Relaxed structures: I41/a CaZnF4(001) on Fm-3m ZrO2(110)

2 cells of CaZnF4(001) on 3 of ZrO2(110), with [100] along [001]; the film is strained by +2.9% and −3.0% in the plane and +0.4% along its normal. The learned potential PET-MAD placed the film on the substrate, for up to three pairs of terminations. DFT then relaxed up to 6 Å on each side of the interface, with the rest of the substrate held and the rest of the film rigid, and the same atoms of each slab alone.

The interface (14 Ca, 56 F, 66 O, 14 Zn and 33 Zr atoms), relaxed in r2SCAN+rVV10:
183
Lattice="0 5.0807 0 -10.7778 0 0 0 0 51.2" pbc="T T F"
O -8.981 1.227 6.607
O -5.389 1.227 6.607
O -1.796 1.227 6.607
O -8.982 3.863 6.606
O -5.389 3.863 6.606
O -1.797 3.863 6.606
Zr -7.184 5.079 6.87
Zr -3.592 5.079 6.87
Zr 0.001 5.079 6.87
Zr -8.98 2.539 8.261
Zr -5.387 2.539 8.261
Zr -1.795 2.539 8.261
O -7.184 1.272 8.443
O -3.592 1.272 8.443
O 0.001 1.272 8.443
O -10.776 3.796 8.442
O -7.184 3.796 8.442
O -3.591 3.796 8.442
O -8.981 1.271 10.237
O -5.388 1.271 10.237
O -1.796 1.271 10.237
O -8.981 3.819 10.237
O -5.389 3.819 10.237
O -1.796 3.819 10.237
Zr -7.186 0 10.31
Zr -3.593 0 10.31
Zr 0 0 10.31
O -7.185 1.27 12.026
O -3.593 1.27 12.026
O 0 1.27 12.026
Zr -8.982 2.54 12.026
Zr -5.389 2.54 12.026
Zr -1.796 2.54 12.026
O -7.185 3.811 12.026
O -3.593 3.811 12.026
O 0 3.811 12.026
Zr -7.185 0 13.822
Zr -3.593 0 13.822
Zr 0 0 13.822
O -8.982 1.27 13.822
O -5.389 1.27 13.822
O -1.796 1.27 13.822
O -8.982 3.811 13.822
O -5.389 3.811 13.822
O -1.796 3.811 13.822
O -7.185 1.27 15.618
O -3.593 1.27 15.618
O 0 1.27 15.618
Zr -8.982 2.54 15.618
Zr -5.389 2.54 15.618
Zr -1.796 2.54 15.618
O -7.185 3.811 15.618
O -3.593 3.811 15.618
O 0 3.811 15.618
Zr -7.185 0 17.415
Zr -3.593 0 17.415
Zr 0 0 17.415
O -8.982 1.27 17.415
O -5.389 1.27 17.415
O -1.796 1.27 17.415
O -8.982 3.811 17.415
O -5.389 3.811 17.415
O -1.796 3.811 17.415
O -7.185 1.27 19.211
O -3.593 1.27 19.211
O 0 1.27 19.211
Zr -8.982 2.54 19.211
Zr -5.389 2.54 19.211
Zr -1.796 2.54 19.211
O -7.185 3.811 19.211
O -3.593 3.811 19.211
O 0 3.811 19.211
Zr -7.17 0 20.947
Zr -3.582 0.04 20.947
Zr -0.02 0.047 20.993
O -5.411 1.446 20.983
O -1.731 1.498 21.031
O -8.995 4.014 20.967
O -5.372 3.995 20.993
O -9.047 1.467 21.078
O -1.78 4.021 21.058
O -3.587 1.173 22.679
O -7.208 3.682 22.738
O -7.16 1.161 22.753
O -3.591 3.704 22.822
Zr -8.937 2.48 22.913
Zr -5.364 2.521 22.893
O -10.676 3.61 22.914
O -0.114 1.073 22.99
Zr -1.823 2.531 22.997
Zr -3.646 0.002 24.407
Zr -7.059 5.079 24.393
O -5.34 1.288 24.542
O -5.449 3.863 24.571
O -1.724 4.103 24.637
Zr -10.566 4.918 24.581
O -8.898 1.294 24.659
O -2.377 1.616 24.756
O -8.773 3.86 24.765
F -0.319 1.044 26.326
F -6.965 0.569 26.486
F -10.601 3.629 26.547
F -3.765 4.491 26.491
Ca -8.5 2.5 26.657
Ca -2.167 2.668 26.685
Zn -5.344 0.062 27.578
Zn -0.019 5.064 27.977
F -3.864 1.483 28.068
F -6.894 3.635 28.135
F -9.175 1.054 28.234
F -1.64 4.065 28.421
F -1.132 1.494 28.879
F -6.38 1.113 28.964
F -9.654 3.687 28.996
F -4.414 4.051 28.991
Zn -5.5 2.646 29.717
Ca -8.04 0 29.936
Ca -2.833 0.232 29.927
Zn -0.114 2.639 30.074
F -9.819 1.302 30.896
F -4.462 1.463 30.914
F -6.405 3.882 30.941
F -1.048 4.015 30.968
F -7.157 1.372 31.661
F -1.768 1.372 31.661
F -9.071 3.986 31.664
F -3.682 3.986 31.664
Ca -5.422 0.137 32.63
Ca -0.033 0.137 32.63
Zn -8.117 2.676 32.707
Zn -2.728 2.676 32.707
F -9.505 1.736 33.662
F -4.116 1.736 33.662
F -6.733 3.623 33.663
F -1.344 3.623 33.663
F -6.733 1.082 34.38
F -1.345 1.082 34.38
F -9.504 4.276 34.381
F -4.115 4.276 34.381
Zn -8.117 0.136 35.339
Zn -2.728 0.136 35.339
Ca -5.423 2.678 35.413
Ca -0.034 2.678 35.413
F -9.071 1.449 36.378
F -3.682 1.449 36.378
F -7.157 3.91 36.382
F -1.768 3.91 36.382
F -6.377 1.446 37.144
F -0.988 1.446 37.144
F -9.851 3.913 37.141
F -4.462 3.913 37.141
Ca -8.116 2.677 38.11
Ca -2.728 2.677 38.11
Zn -5.423 0.135 38.187
Zn -0.034 0.135 38.187
F -9.427 1.083 39.143
F -4.038 1.083 39.143
F -6.81 4.276 39.142
F -1.421 4.276 39.142
F -6.836 1.737 39.886
F -1.447 1.737 39.886
F -9.396 3.624 39.886
F -4.008 3.624 39.886
Zn -5.424 2.682 40.784
Zn -0.035 2.682 40.784
Ca -8.118 0.141 40.94
Ca -2.729 0.141 40.94
F -9.881 1.347 41.803
F -4.492 1.347 41.803
F -6.346 4.024 41.801
F -0.957 4.024 41.801
F -7.156 1.365 42.736
F -1.767 1.365 42.736
F -9.07 4.005 42.739
F -3.681 4.005 42.739
Ca -5.421 0.143 43.55
Ca -0.032 0.143 43.55
Zn -8.116 2.682 43.805
Zn -2.727 2.682 43.805
F -9.458 1.606 44.586
F -4.069 1.606 44.586
F -6.775 3.761 44.583
F -1.386 3.761 44.583

The strained slab of I41/a CaZnF4(001) alone (14 Ca, 56 F and 14 Zn atoms), relaxed in r2SCAN+rVV10:
84
Lattice="0 5.0807 0 -10.7778 0 0 0 0 32" pbc="T T F"
F -6.548 1.391 6.81
F -1.157 1.395 6.811
F -9.651 3.939 6.809
F -4.258 3.945 6.808
Zn -5.406 0.124 7.636
Zn -0.018 0.124 7.633
Ca -8.1 2.664 7.807
Ca -2.711 2.666 7.807
F -9.414 1.041 8.662
F -4.027 1.047 8.662
F -6.775 4.275 8.671
F -1.388 4.281 8.669
F -6.843 1.765 9.563
F -1.455 1.77 9.566
F -9.35 3.551 9.57
F -3.963 3.554 9.57
Ca -8.106 0.128 10.513
Ca -2.718 0.129 10.513
Zn -5.412 2.671 10.463
Zn -0.022 2.671 10.465
F -9.85 1.33 11.469
F -4.46 1.333 11.47
F -6.362 4.007 11.472
F -0.973 4.008 11.471
F -7.149 1.365 12.268
F -1.76 1.365 12.268
F -9.063 3.979 12.27
F -3.674 3.979 12.27
Ca -5.414 0.129 13.237
Ca -0.025 0.129 13.237
Zn -8.109 2.668 13.313
Zn -2.72 2.668 13.313
F -9.497 1.728 14.268
F -4.108 1.728 14.268
F -6.725 3.615 14.269
F -1.336 3.615 14.269
F -6.726 1.074 14.986
F -1.337 1.074 14.986
F -9.496 4.268 14.988
F -4.107 4.268 14.988
Zn -8.109 0.128 15.945
Zn -2.721 0.128 15.945
Ca -5.415 2.67 16.02
Ca -0.026 2.67 16.02
F -9.063 1.441 16.985
F -3.674 1.441 16.985
F -7.15 3.903 16.988
F -1.761 3.903 16.988
F -6.369 1.438 17.75
F -0.98 1.438 17.75
F -9.844 3.905 17.748
F -4.455 3.905 17.748
Ca -8.109 2.669 18.717
Ca -2.72 2.669 18.717
Zn -5.415 0.128 18.793
Zn -0.026 0.128 18.793
F -9.419 1.075 19.749
F -4.03 1.075 19.749
F -6.803 4.268 19.748
F -1.414 4.268 19.748
F -6.828 1.73 20.493
F -1.439 1.73 20.493
F -9.389 3.616 20.492
F -4 3.616 20.492
Zn -5.416 2.674 21.391
Zn -0.027 2.674 21.391
Ca -8.111 0.133 21.547
Ca -2.722 0.133 21.547
F -9.873 1.34 22.409
F -4.484 1.34 22.409
F -6.339 4.016 22.407
F -0.95 4.016 22.407
F -7.149 1.357 23.343
F -1.76 1.357 23.343
F -9.062 3.998 23.346
F -3.673 3.998 23.346
Ca -5.413 0.135 24.157
Ca -0.025 0.135 24.157
Zn -8.108 2.674 24.411
Zn -2.719 2.674 24.411
F -9.45 1.599 25.192
F -4.062 1.599 25.192
F -6.767 3.753 25.189
F -1.378 3.753 25.189
